Relaxed surfaces of Sm2RuGe (Amm2)

Miller indices refer to the conventional cell with roughly a = 3.9 Å, b = 4.4 Å, c = 11.2 Å. A slab's termination, or an adsorbate's site, needn't be the most stable one. Unless it was free, the lattice is the bulk crystal's, which may come from another functional.

A (001) slab (3 Ge, 3 Ru and 6 Sm atoms), relaxed in r2SCAN with the first 4 atoms held:
12
Lattice="3.8776 0 0 0 4.3349 0 0 0 29.6031" pbc="T T F"
Sm 0 2.167 13.254
Ge 1.939 0 14.143
Ru 0 0 15.792
Sm 1.939 2.167 16.349
Sm 0 0 7.832
Ge 1.939 2.167 8.529
Ru 0 2.167 10.153
Sm 1.939 0 10.8
Sm 0 0 18.827
Ge 1.939 2.167 19.662
Ru 0 2.167 21.229
Sm 1.939 0 21.891
